Relaxed structures: P42/mnm MgF2(100) on Pa-3 MgSe2(100)

6 cells of MgF2(100) on 2 of MgSe2(100), with [010] along [011]; the film is strained by +0.3% and −0.7% in the plane and +0.4% along its normal. The learned potential PET-MAD placed the film on the substrate, for up to three pairs of terminations. DFT then relaxed up to 6 Å on each side of the interface, with the rest of the substrate held and the rest of the film rigid, and the same atoms of each slab alone.

The interface (96 F, 72 Mg and 48 Se atoms), relaxed in r2SCAN+rVV10:
216
Lattice="6.4411 6.4411 0 -6.4411 6.4411 0 0 0 50.4" pbc="T T F"
Se -0.71 0.814 6.689
Se -2.513 4.031 6.685
Se 3.928 4.031 6.685
Se -0.71 7.255 6.689
Mg -0.119 3.251 7.616
Mg -3.104 6.468 7.615
Mg 3.337 6.468 7.615
Mg -0.119 9.692 7.616
Se 2.534 2.607 8.006
Se -5.755 5.831 8.009
Se 0.686 5.831 8.009
Se 2.534 9.049 8.006
Se -0.709 2.509 10.04
Se -2.512 5.727 10.041
Se 3.929 5.727 10.041
Se -0.709 8.95 10.04
Mg 3.185 3.2 10.632
Mg -6.407 6.424 10.635
Mg 0.034 6.424 10.635
Mg 3.185 9.642 10.632
Se 0.686 3.907 11.36
Se -3.907 7.127 11.36
Se 2.534 7.127 11.36
Se 0.686 10.348 11.36
Se -0.686 0.686 13.208
Se -2.534 3.907 13.208
Se 3.907 3.907 13.208
Se -0.686 7.127 13.208
Mg 0 3.22 13.895
Mg -3.22 6.441 13.895
Mg 3.22 6.441 13.895
Mg 0 9.662 13.895
Se 2.534 2.534 14.581
Se -5.755 5.755 14.581
Se 0.686 5.755 14.581
Se 2.534 8.976 14.581
Se -0.686 2.534 16.429
Se -2.534 5.755 16.429
Se 3.907 5.755 16.429
Se -0.686 8.976 16.429
Mg 0 0 17.115
Mg -3.22 3.22 17.115
Mg 3.22 3.22 17.115
Mg 0 6.441 17.115
Se 0.686 3.907 17.801
Se -3.907 7.127 17.801
Se 2.534 7.127 17.801
Se 0.686 10.348 17.801
Se -0.667 0.679 19.648
Se 3.904 3.91 19.623
Se -2.556 3.927 19.656
Se -0.7 7.109 19.671
Mg 0.002 3.23 20.299
Mg 3.217 6.451 20.294
Mg -0.014 9.651 20.348
Mg -3.22 6.44 20.396
Se 2.536 2.565 21.024
Se 0.681 5.745 21.043
Se 2.52 8.989 21.028
Se 0.683 12.186 21.042
Se -0.827 2.557 22.749
Se 4.011 5.749 22.768
Se -0.741 8.906 22.846
Se -2.58 5.784 23.128
Mg -0.04 0.089 23.598
Mg 3.204 3.369 23.559
Mg 0.04 6.405 23.634
Mg 3.151 9.696 23.628
Se 2.652 7.136 24.094
Se -4.039 7.415 24.088
Se 0.534 3.767 24.243
Se 0.546 10.216 24.345
F -0.325 0.812 25.543
F -2.504 3.322 25.522
F 3.156 4.23 25.456
F 0.369 6.479 25.649
F -1.555 8.493 25.898
F -4.621 5.156 25.999
Mg -0.793 2.635 26.364
Mg 2.368 5.913 26.406
Mg -5.044 6.93 26.569
Mg 0.175 8.143 26.604
Mg -2.915 4.831 26.703
Mg -1.845 10.203 26.653
F 0.951 2.271 27.331
F 4.158 5.566 27.338
F 1.992 7.688 27.32
F -1.135 4.42 27.361
F -3.256 6.625 27.448
F -0.121 9.862 27.524
F 1.482 4.954 27.879
F 4.679 8.198 27.88
F -3.829 3.89 28.112
F -6.023 6.089 28.05
F -0.626 7.155 28.093
F -2.834 9.329 28.073
Mg -0.239 5.389 28.848
Mg 5.108 6.482 28.837
Mg 1.857 3.231 28.851
Mg -2.384 7.565 28.901
Mg 2.959 8.573 28.856
Mg 0.843 10.784 28.919
F 0.157 3.664 29.739
F 3.38 6.866 29.727
F -1.981 5.789 29.752
F -4.148 7.949 29.754
F 1.238 9.014 29.768
F -0.925 11.197 29.765
F -0.382 0.994 30.285
F -2.516 3.1 30.303
F 2.825 4.202 30.296
F -4.665 5.279 30.329
F 0.714 6.335 30.293
F -1.45 8.498 30.328
Mg -0.795 2.705 31.196
Mg -2.942 4.852 31.196
Mg 2.425 5.925 31.196
Mg -5.09 6.999 31.196
Mg 0.278 8.072 31.196
Mg -1.869 10.219 31.196
F 0.917 2.266 32.1
F -1.23 4.413 32.1
F 4.138 5.487 32.1
F -3.377 6.56 32.1
F 1.991 7.634 32.1
F -0.157 9.781 32.1
F 1.453 4.952 32.594
F -0.694 7.099 32.594
F 4.673 8.173 32.594
F -2.841 9.247 32.594
F 2.526 10.32 32.594
F 0.379 12.467 32.594
Mg 1.887 3.243 33.497
Mg -0.26 5.39 33.497
Mg 5.108 6.463 33.497
Mg -2.407 7.537 33.497
Mg 2.961 8.61 33.497
Mg 0.814 10.757 33.497
F 0.174 3.68 34.4
F -1.973 5.827 34.4
F 3.394 6.9 34.4
F -4.12 7.974 34.4
F 1.247 9.047 34.4
F -0.9 11.194 34.4
F -0.36 0.996 34.893
F -2.507 3.143 34.893
F 2.86 4.217 34.893
F -4.654 5.29 34.893
F 0.713 6.364 34.893
F -1.434 8.511 34.893
Mg -0.795 2.705 35.799
Mg -2.942 4.852 35.799
Mg 2.425 5.925 35.799
Mg -5.09 6.999 35.799
Mg 0.278 8.072 35.799
Mg -1.869 10.219 35.799
F 0.917 2.266 36.702
F -1.23 4.413 36.702
F 4.138 5.487 36.702
F -3.377 6.56 36.702
F 1.991 7.634 36.702
F -0.157 9.781 36.702
F 1.453 4.952 37.196
F -0.694 7.099 37.196
F 4.673 8.173 37.196
F -2.841 9.247 37.196
F 2.526 10.32 37.196
F 0.379 12.467 37.196
Mg 1.887 3.243 38.099
Mg -0.26 5.39 38.099
Mg 5.108 6.463 38.099
Mg -2.407 7.537 38.099
Mg 2.961 8.61 38.099
Mg 0.814 10.757 38.099
F 0.163 3.665 38.993
F -1.984 5.812 38.993
F 3.384 6.885 38.993
F -4.131 7.959 38.993
F 1.236 9.032 38.993
F -0.911 11.18 38.993
F -0.378 0.977 39.532
F -2.525 3.124 39.532
F 2.843 4.197 39.532
F -4.672 5.271 39.532
F 0.696 6.344 39.532
F -1.451 8.491 39.532
Mg -0.794 2.707 40.416
Mg -2.941 4.854 40.416
Mg 2.427 5.928 40.416
Mg -5.088 7.001 40.416
Mg 0.28 8.075 40.416
Mg -1.867 10.222 40.416
F 0.955 2.308 41.285
F -1.192 4.455 41.285
F 4.175 5.528 41.285
F -3.339 6.602 41.285
F 2.028 7.675 41.285
F -0.119 9.822 41.285
F -1.688 1.813 41.919
F -3.835 3.96 41.919
F 1.532 5.034 41.919
F -5.982 6.107 41.919
F -0.615 7.181 41.919
F -2.762 9.328 41.919
Mg 1.849 3.202 42.76
Mg -0.299 5.349 42.76
Mg 5.069 6.423 42.76
Mg -2.446 7.496 42.76
Mg 2.922 8.57 42.76
Mg 0.775 10.717 42.76
F 0.345 3.845 43.735
F -1.802 5.992 43.735
F 3.566 7.066 43.735
F -3.949 8.139 43.735
F 1.419 9.213 43.735
F -0.729 11.36 43.735

The strained slab of P42/mnm MgF2(100) alone (96 F and 48 Mg atoms), relaxed in r2SCAN+rVV10:
144
Lattice="6.4411 6.4411 0 -6.4411 6.4411 0 0 0 32" pbc="T T F"
F -0.214 1.154 6.932
F -2.361 3.301 6.933
F 3.006 4.374 6.933
F -4.508 5.448 6.932
F 0.859 6.521 6.932
F -1.288 8.668 6.933
Mg -0.845 2.67 7.885
Mg -2.992 4.817 7.885
Mg 2.375 5.89 7.885
Mg -5.139 6.964 7.885
Mg 0.228 8.037 7.885
Mg -1.919 10.184 7.885
F 0.989 2.357 8.725
F -1.158 4.504 8.725
F 4.209 5.577 8.725
F -3.305 6.65 8.725
F 2.062 7.724 8.725
F -0.085 9.871 8.725
F -1.736 1.779 9.364
F -3.883 3.926 9.364
F 1.484 4.999 9.364
F -6.03 6.073 9.364
F -0.663 7.146 9.364
F -2.81 9.293 9.364
Mg 1.883 3.251 10.224
Mg -0.264 5.398 10.224
Mg 5.104 6.471 10.223
Mg -2.411 7.545 10.224
Mg 2.956 8.618 10.224
Mg 0.809 10.765 10.223
F 0.151 3.665 11.112
F -1.996 5.812 11.112
F 3.371 6.886 11.112
F -4.144 7.959 11.112
F 1.224 9.033 11.112
F -0.923 11.18 11.112
F -0.384 0.985 11.656
F -2.531 3.132 11.656
F 2.837 4.205 11.657
F -4.678 5.279 11.656
F 0.69 6.352 11.656
F -1.457 8.499 11.657
Mg -0.806 2.71 12.549
Mg -2.953 4.857 12.549
Mg 2.415 5.93 12.549
Mg -5.1 7.004 12.549
Mg 0.268 8.077 12.549
Mg -1.879 10.225 12.549
F 0.906 2.271 13.453
F -1.241 4.418 13.453
F 4.127 5.492 13.453
F -3.388 6.566 13.453
F 1.98 7.639 13.453
F -0.167 9.786 13.453
F 1.442 4.958 13.947
F -0.705 7.105 13.947
F 4.663 8.178 13.947
F -2.852 9.252 13.947
F 2.516 10.325 13.947
F 0.369 12.472 13.947
Mg 1.877 3.248 14.85
Mg -0.27 5.395 14.85
Mg 5.097 6.468 14.85
Mg -2.417 7.542 14.85
Mg 2.95 8.615 14.85
Mg 0.803 10.762 14.85
F 0.163 3.685 15.753
F -1.984 5.832 15.753
F 3.384 6.905 15.753
F -4.131 7.979 15.753
F 1.237 9.052 15.753
F -0.91 11.199 15.753
F -0.371 1.001 16.246
F -2.518 3.148 16.246
F 2.85 4.222 16.246
F -4.665 5.295 16.246
F 0.703 6.369 16.246
F -1.444 8.516 16.246
Mg -0.806 2.71 17.151
Mg -2.953 4.857 17.151
Mg 2.415 5.93 17.151
Mg -5.1 7.004 17.151
Mg 0.268 8.077 17.151
Mg -1.879 10.225 17.151
F 0.906 2.271 18.055
F -1.241 4.418 18.055
F 4.127 5.492 18.055
F -3.388 6.566 18.055
F 1.98 7.639 18.055
F -0.167 9.786 18.055
F 1.442 4.958 18.549
F -0.705 7.105 18.549
F 4.663 8.178 18.549
F -2.852 9.252 18.549
F 2.516 10.325 18.549
F 0.369 12.472 18.549
Mg 1.877 3.248 19.452
Mg -0.27 5.395 19.452
Mg 5.097 6.468 19.452
Mg -2.417 7.542 19.452
Mg 2.95 8.615 19.452
Mg 0.803 10.762 19.452
F 0.152 3.67 20.345
F -1.995 5.817 20.345
F 3.373 6.891 20.345
F -4.142 7.964 20.345
F 1.226 9.037 20.345
F -0.921 11.185 20.345
F -0.388 0.982 20.884
F -2.535 3.129 20.884
F 2.832 4.202 20.884
F -4.682 5.276 20.884
F 0.685 6.349 20.884
F -1.462 8.496 20.884
Mg -0.804 2.712 21.768
Mg -2.951 4.859 21.768
Mg 2.416 5.933 21.768
Mg -5.098 7.007 21.768
Mg 0.269 8.08 21.768
Mg -1.878 10.227 21.768
F 0.944 2.313 22.637
F -1.203 4.46 22.637
F 4.165 5.534 22.637
F -3.35 6.607 22.637
F 2.018 7.681 22.637
F -0.129 9.828 22.637
F -1.699 1.818 23.272
F -3.846 3.965 23.272
F 1.522 5.039 23.272
F -5.993 6.112 23.272
F -0.625 7.186 23.272
F -2.772 9.333 23.272
Mg 1.838 3.207 24.113
Mg -0.309 5.354 24.113
Mg 5.059 6.428 24.113
Mg -2.456 7.501 24.113
Mg 2.912 8.575 24.113
Mg 0.764 10.722 24.113
F 0.335 3.85 25.088
F -1.812 5.997 25.088
F 3.555 7.071 25.088
F -3.959 8.145 25.088
F 1.408 9.218 25.088
F -0.739 11.365 25.088
